Relaxed surfaces of Gd2ZrO5 (Pnma)

Miller indices refer to the conventional cell with roughly a = 7.5 Å, b = 11.1 Å, c = 5.4 Å. A slab's termination, or an adsorbate's site, needn't be the most stable one. Unless it was free, the lattice is the bulk crystal's, which may come from another functional.

A (031) slab (32 Gd, 80 O and 16 Zr atoms), relaxed in r2SCAN:
128
Lattice="7.619 0 0 0 19.5883 0 0 0 28.4194" pbc="T T F"
O 6.666 4.157 8.969
O 0.962 7.693 8.951
O 4.763 13.952 8.969
O 2.847 17.488 8.951
O 1.152 1.424 9.11
O 4.57 1.473 9.088
O 2.658 11.219 9.11
O 6.859 11.267 9.088
O 2.826 3.945 9.333
O 0.983 13.739 9.334
Gd 6.673 0.411 9.531
Gd 4.756 10.205 9.531
Zr 4.824 3.391 9.737
Gd 0.951 9.743 9.682
Zr 6.604 13.185 9.737
Gd 2.859 19.537 9.682
Zr 0.792 3.323 9.833
Zr 3.017 13.117 9.833
Gd 2.652 6.422 9.873
Gd 6.826 6.541 9.853
Gd 1.157 16.217 9.873
Gd 4.602 16.335 9.853
O 4.774 5.69 10.304
O 6.654 15.484 10.304
O 0.873 5.332 10.511
O 3.225 8.759 10.491
O 6.286 8.815 10.501
O 2.936 15.126 10.511
O 0.584 18.553 10.491
O 5.142 18.609 10.5
O 6.684 2.198 10.626
O 4.745 11.992 10.626
O 4.544 3.295 11.722
O 6.884 13.09 11.722
O 1.134 3.199 11.925
O 2.675 12.993 11.924
O 0.936 9.505 11.996
O 2.874 19.299 11.996
O 2.587 6.624 12.136
O 1.223 16.418 12.136
O 6.98 6.707 12.166
O 4.449 16.501 12.166
Gd 4.718 5.527 12.55
Gd 6.711 15.322 12.55
Zr 2.868 8.686 12.554
Zr 6.662 8.673 12.602
Zr 0.942 18.481 12.554
Zr 4.767 18.467 12.603
Gd 2.888 2.124 12.848
Gd 0.922 11.919 12.848
Gd 6.633 2.356 12.87
Gd 0.995 5.214 12.866
Gd 4.796 12.15 12.87
Gd 2.814 15.008 12.866
O 4.755 7.97 13.111
O 6.674 17.765 13.111
O 0.669 0.805 13.195
O 3.141 10.599 13.195
O 4.94 0.947 13.342
O 6.489 10.741 13.342
O 6.364 4.455 13.743
O 5.065 14.25 13.743
O 3.142 4.398 13.778
O 0.668 14.192 13.778
O 6.951 8.406 14.642
O 4.477 18.2 14.641
O 2.554 8.348 14.676
O 1.255 18.143 14.676
O 2.679 2.063 15.078
O 1.13 11.857 15.078
O 6.95 2.205 15.224
O 4.478 12 15.225
O 0.945 4.833 15.308
O 2.864 14.628 15.308
Gd 0.986 0.654 15.549
Gd 2.823 10.448 15.549
Gd 4.731 0.885 15.571
Gd 4.805 7.59 15.553
Gd 6.697 10.679 15.571
Gd 6.624 17.384 15.553
Zr 2.852 4.131 15.817
Zr 0.957 13.925 15.817
Zr 6.677 4.117 15.866
Gd 0.908 7.277 15.87
Zr 4.751 13.912 15.865
Gd 2.901 17.071 15.869
O 3.17 6.097 16.253
O 6.396 6.18 16.284
O 0.639 15.891 16.253
O 5.032 15.974 16.284
O 4.745 3.299 16.424
O 6.683 13.093 16.424
O 4.944 9.605 16.495
O 6.485 19.4 16.495
O 0.735 9.508 16.697
O 3.075 19.303 16.698
O 0.935 0.812 17.793
O 2.874 10.606 17.793
O 2.477 3.989 17.919
O 7.035 4.045 17.928
O 4.683 7.472 17.909
O 1.333 13.783 17.919
O 4.394 13.839 17.929
O 6.746 17.266 17.909
O 0.965 7.114 18.115
O 2.845 16.909 18.115
Gd 6.462 6.382 18.547
Gd 4.967 16.176 18.547
Gd 3.017 6.263 18.566
Zr 4.602 9.481 18.587
Gd 0.793 16.057 18.566
Zr 6.827 19.275 18.587
Gd 4.76 3.061 18.737
Zr 1.015 9.414 18.682
Gd 6.668 12.855 18.737
Zr 2.795 19.208 18.682
Gd 0.946 2.599 18.889
Gd 2.863 12.393 18.889
O 6.636 8.859 19.086
O 4.793 18.653 19.086
O 3.049 1.537 19.332
O 6.467 1.585 19.31
O 0.76 11.332 19.332
O 4.961 11.38 19.31
O 4.772 5.111 19.468
O 2.856 8.647 19.451
O 6.657 14.905 19.468
O 0.953 18.441 19.451

A (201) slab (32 Gd, 80 O and 16 Zr atoms), relaxed in r2SCAN:
128
Lattice="10.8644 0 0 0 13.2712 0 0 0 26.8004" pbc="T T F"
O 1.021 2.797 7.828
O 4.411 2.797 7.828
O 2.716 5.976 7.764
O 6.463 12.919 7.823
O 9.833 12.919 7.823
O 8.148 2.598 7.872
O 6.591 5.907 8.191
O 9.706 5.907 8.191
O 1.22 9.301 8.248
O 4.213 9.301 8.248
Zr 8.148 0.61 8.466
Zr 2.716 3.952 8.501
Gd 0.787 7.012 8.562
Gd 4.645 7.012 8.562
Gd 6.255 3.731 8.653
Gd 10.041 3.731 8.653
Gd 6.179 10.74 8.787
Gd 10.117 10.74 8.787
Gd 0.753 0.778 8.932
Gd 4.679 0.778 8.932
Zr 8.148 7.154 8.864
O 6.691 8.544 8.913
O 9.606 8.544 8.913
Zr 2.716 10.395 8.945
O 1.139 11.823 9.32
O 4.294 11.823 9.32
O 1.192 4.8 9.672
O 4.24 4.8 9.672
O 8.148 11.95 9.695
O 6.528 1.538 9.772
O 9.768 1.538 9.772
O 2.716 2.12 9.778
O 1.035 7.368 10.781
O 4.397 7.368 10.781
O 6.611 4.134 10.873
O 9.685 4.134 10.873
O 8.148 6.983 10.878
O 2.716 10.21 10.927
O 6.431 10.391 11.132
O 9.866 10.391 11.132
O 1.168 0.49 11.327
O 4.264 0.49 11.327
Zr 8.148 11.726 11.738
Zr 2.716 1.754 11.768
Gd 0.807 5.14 11.839
Gd 4.625 5.14 11.839
Gd 6.21 8.241 11.768
Gd 10.086 8.241 11.768
Gd 0.79 11.579 11.769
Gd 4.642 11.579 11.769
Gd 6.261 1.851 11.945
Gd 10.035 1.851 11.945
Zr 8.148 4.971 11.869
Zr 2.716 8.248 11.88
O 6.615 12.881 12.287
O 9.682 12.881 12.287
O 1.061 2.992 12.438
O 4.371 2.992 12.438
O 6.484 6.032 12.822
O 9.812 6.032 12.822
O 2.716 6.436 12.841
O 8.148 3.164 12.892
O 1.187 9.136 12.868
O 4.245 9.136 12.868
O 2.716 1.36 13.908
O 6.62 8.659 13.932
O 9.677 8.659 13.932
O 8.148 11.358 13.959
O 1.052 11.763 13.979
O 4.38 11.763 13.979
O 6.493 1.531 14.363
O 9.803 1.531 14.363
O 1.182 4.913 14.513
O 4.25 4.913 14.513
Gd 0.829 2.672 14.855
Gd 4.603 2.672 14.855
Zr 8.148 9.546 14.92
Zr 2.716 12.823 14.931
Zr 8.148 2.769 15.032
Gd 6.222 6.215 15.032
Gd 10.074 6.215 15.032
Gd 0.778 9.553 15.032
Gd 4.654 9.553 15.032
Gd 6.239 12.655 14.961
Gd 10.057 12.655 14.961
Zr 2.716 6.068 15.063
O 6.6 4.033 15.473
O 9.696 4.033 15.473
O 0.998 7.403 15.669
O 4.434 7.403 15.669
O 1.179 0.389 15.927
O 4.253 0.389 15.927
O 8.148 7.584 15.873
O 2.716 10.811 15.922
O 6.467 10.426 16.02
O 9.83 10.426 16.02
O 8.148 2.403 17.022
O 1.096 2.985 17.028
O 4.336 2.985 17.028
O 2.716 5.844 17.105
O 6.624 12.994 17.128
O 9.672 12.994 17.128
O 6.571 5.971 17.481
O 9.726 5.971 17.481
Gd 6.185 3.745 17.868
Gd 10.111 3.745 17.868
Zr 8.148 7.399 17.855
O 1.258 9.251 17.887
O 4.174 9.251 17.887
Zr 2.716 10.64 17.936
Gd 0.747 7.054 18.014
Gd 4.685 7.054 18.014
Gd 0.823 0.792 18.148
Gd 4.609 0.792 18.148
Gd 6.219 10.782 18.238
Gd 10.077 10.782 18.238
Zr 8.148 0.571 18.299
Zr 2.716 3.913 18.335
O 6.652 8.494 18.553
O 9.645 8.494 18.553
O 1.159 11.887 18.609
O 4.273 11.887 18.609
O 2.716 1.925 18.928
O 6.454 1.726 18.973
O 9.843 1.726 18.973
O 1.031 4.875 18.978
O 4.401 4.875 18.978
O 8.148 11.818 19.036

A (210) slab (24 Gd, 60 O and 12 Zr atoms), relaxed in r2SCAN:
96
Lattice="5.4331 0 0 0 23.0259 0 0 0 26.1251" pbc="T T F"
O 0.642 5.634 7.649
O 2.074 17.147 7.649
Gd 4.446 4.443 8.369
Gd 3.704 15.956 8.369
Gd 1.167 9.631 8.483
Gd 1.55 21.144 8.483
O 2.643 7.968 8.552
O 0.074 19.48 8.552
O 4.944 2.355 8.715
O 3.205 13.868 8.715
O 4.736 10.668 8.835
O 3.413 22.18 8.836
Zr 1.475 6.447 9.25
Zr 1.241 17.959 9.25
O 0.156 8.016 9.542
O 2.56 19.529 9.542
Zr 4.197 0.81 9.709
O 2.717 4.78 9.722
Zr 3.953 12.323 9.708
O 0 16.293 9.722
O 2.384 10.707 9.956
O 0.332 22.22 9.955
O 0.025 5.046 10.234
O 2.692 16.559 10.234
O 2.45 1.302 10.532
Gd 3.792 8.922 10.46
O 0.266 12.815 10.532
Gd 4.357 20.435 10.46
Gd 1.223 3.183 10.889
Gd 1.493 14.696 10.889
O 2.41 7.165 11.185
O 0.307 18.678 11.185
O 5.076 1.43 11.461
O 3.074 12.943 11.461
Gd 3.901 5.442 11.837
Gd 4.248 16.954 11.837
Gd 1.465 11.35 12.029
Gd 1.252 22.863 12.029
O 0.017 9.44 12.08
O 2.699 20.952 12.08
O 2.76 3.638 12.408
O 5.39 15.151 12.409
O 2.693 9.508 12.601
O 0.023 21.021 12.601
Zr 1.327 7.945 12.833
Zr 1.389 19.458 12.833
O 0.023 3.638 12.917
O 2.695 15.152 12.917
O 5.411 6.446 13.208
O 2.739 17.958 13.208
Zr 4.106 2.139 13.292
Zr 4.044 13.652 13.292
O 2.74 0.576 13.524
O 5.41 12.089 13.524
O 2.673 6.446 13.717
O 0.043 17.959 13.716
O 5.416 0.644 14.045
O 2.734 12.158 14.045
Gd 4.181 10.247 14.096
Gd 3.968 21.76 14.096
Gd 1.532 4.642 14.288
Gd 1.185 16.156 14.288
O 0.357 8.654 14.664
O 2.36 20.167 14.664
O 3.023 2.919 14.94
O 5.126 14.432 14.94
Gd 4.21 6.901 15.236
Gd 3.94 18.414 15.236
O 2.983 8.782 15.593
O 5.167 20.295 15.593
Gd 1.641 1.162 15.665
Gd 1.076 12.675 15.665
O 5.408 5.038 15.891
O 2.741 16.551 15.891
O 5.101 10.89 16.17
O 3.049 22.403 16.169
O 2.716 5.304 16.403
Zr 1.236 9.274 16.416
O 0 16.817 16.403
Zr 1.48 20.787 16.417
O 5.277 2.068 16.583
O 2.873 13.581 16.584
Zr 3.958 3.637 16.875
Zr 4.192 15.151 16.876
O 2.02 10.93 17.289
O 0.697 22.442 17.29
O 0.489 7.729 17.41
O 2.228 19.242 17.41
Gd 4.266 0.453 17.642
O 2.791 2.116 17.573
Gd 3.883 11.967 17.642
O 5.359 13.63 17.573
Gd 0.987 5.641 17.756
Gd 1.73 17.154 17.756
O 4.791 4.45 18.476
O 3.359 15.963 18.476

A (211) slab (32 Gd, 80 O and 16 Zr atoms), relaxed in r2SCAN with the first 49 atoms held:
128
Lattice="12.1472 0 0 -4.8602 12.3492 0 0 0 28.465" pbc="T T F"
Gd -1.259 7.162 12.12
O 8.37 3.73 12.228
O 3.825 4.191 12.22
O 0.952 6.828 12.162
Gd 1.016 1.231 12.311
Gd 1.411 4.665 12.547
O 10.749 1.705 12.638
O 6.204 2.166 12.63
Gd -1.174 11.083 12.738
O -3.385 11.417 12.696
O -1.044 4.805 13.071
O 3.918 7.995 13.077
Zr 4.265 2.337 13.158
Zr 1.805 8.56 13.196
O -0.134 9.114 13.236
O 7.025 5.965 13.262
Gd 4.814 6.004 13.597
O 2.152 2.588 13.678
O 7.469 9.216 13.686
Gd 7.089 0.073 13.788
O 4.685 11.88 13.777
Gd 5.054 9.647 14.068
O 2.599 10.189 14.079
O 4.675 0.504 14.17
O -2.156 7.132 14.178
Gd 7.33 3.716 14.259
O 0.13 0.606 14.62
O 5.119 3.755 14.594
Zr 10.339 1.16 14.66
Zr 7.879 7.383 14.698
O 8.226 1.725 14.779
O 1.041 4.915 14.785
Gd -3.689 10.986 15.118
O 5.94 7.554 15.226
O 1.395 8.015 15.218
O -1.479 10.652 15.16
Gd -1.414 5.055 15.309
Gd -1.019 8.489 15.545
O 8.319 5.529 15.636
O 3.774 5.99 15.628
Gd 1.256 2.558 15.736
O -0.955 2.892 15.694
O 8.673 8.63 16.069
O 1.488 11.819 16.075
Zr 4.235 0.035 16.194
O 2.296 0.589 16.234
Zr 1.835 6.162 16.156
O 4.595 9.789 16.26
Gd 2.384 9.829 16.595
O 0.312 1.36 7.644
O -1.153 3.733 8.058
Gd 10.347 1.612 8.238
O -1.933 11.803 8.357
O 0.953 9.62 8.825
Zr -3.935 12.1 8.82
Zr -1.15 5.547 8.919
Gd 1.152 3.104 9.018
O -0.958 7.541 9.176
O 6.282 0.645 9.254
O 3.337 3.32 9.328
O 0.719 5.369 9.331
Gd -1.361 9.841 9.392
O 11.125 0.054 9.519
O 3.357 6.612 9.625
Gd 4.009 0.923 9.654
Gd 1.364 7.592 9.719
O -3.846 10.259 9.692
O 3.847 10.609 9.746
O 1.587 1.102 10.045
O 6.177 4.107 9.994
Zr 1.884 11.055 9.96
O 9.432 2.192 10.138
Zr 4.349 4.872 10.268
O 10.003 5.287 10.565
Gd 7.242 2.136 10.698
O -0.158 11.277 10.669
Gd 4.39 8.482 10.806
O 0.317 3.271 11.134
Gd 7.534 5.672 11.204
O 5.395 6.429 11.209
O 2.195 9.118 11.187
Gd 4.938 11.973 11.289
O 8.365 7.63 11.387
O -1.976 9.365 11.463
O 2.734 12.316 11.553
Zr 10.344 3.453 11.739
Zr 8.06 9.568 11.683
O 5.883 9.932 11.655
O 3.469 1.111 11.79
O 9.901 0.632 16.645
O -0.278 6.319 16.702
O 7.053 3.363 16.754
Gd 4.732 3.986 16.8
O 7.579 11 17.119
Gd 7.467 1.073 17.223
O 4.875 1.724 17.178
O 2.357 4.22 17.15
Gd 4.949 7.626 17.257
Zr 7.88 5.087 17.544
O 2.727 7.563 17.575
O 9.732 4.327 17.65
O -1.454 8.625 17.746
O 0.728 2.131 17.84
O 5.879 5.625 17.766
Zr 5.549 11.127 17.853
Gd 10.822 2.363 18.116
O -0.981 11.671 18.067
O 3.521 11.304 18.165
Gd 8.312 8.921 18.265
Gd 1.442 0.083 18.502
O 6.038 9.194 18.465
O 1.203 9.73 18.537
O 8.642 6.66 18.625
Gd -1.276 6.293 18.762
O 11.246 0.186 19.025
Zr 1.689 3.747 19.107
O 6.826 1.026 19.285
O -0.268 4.171 19.29
Zr -0.769 9.823 19.32
Gd 4.655 0.916 19.473
O -2.785 10.36 19.523
O 2.694 2.016 19.647
O 2.353 5.423 19.794
Gd 1.922 7.655 19.759
Gd 2.32 11.034 20.044
O -0.324 7.889 20.053
O 0.12 11.314 20.501
O 2.932 9.154 20.767
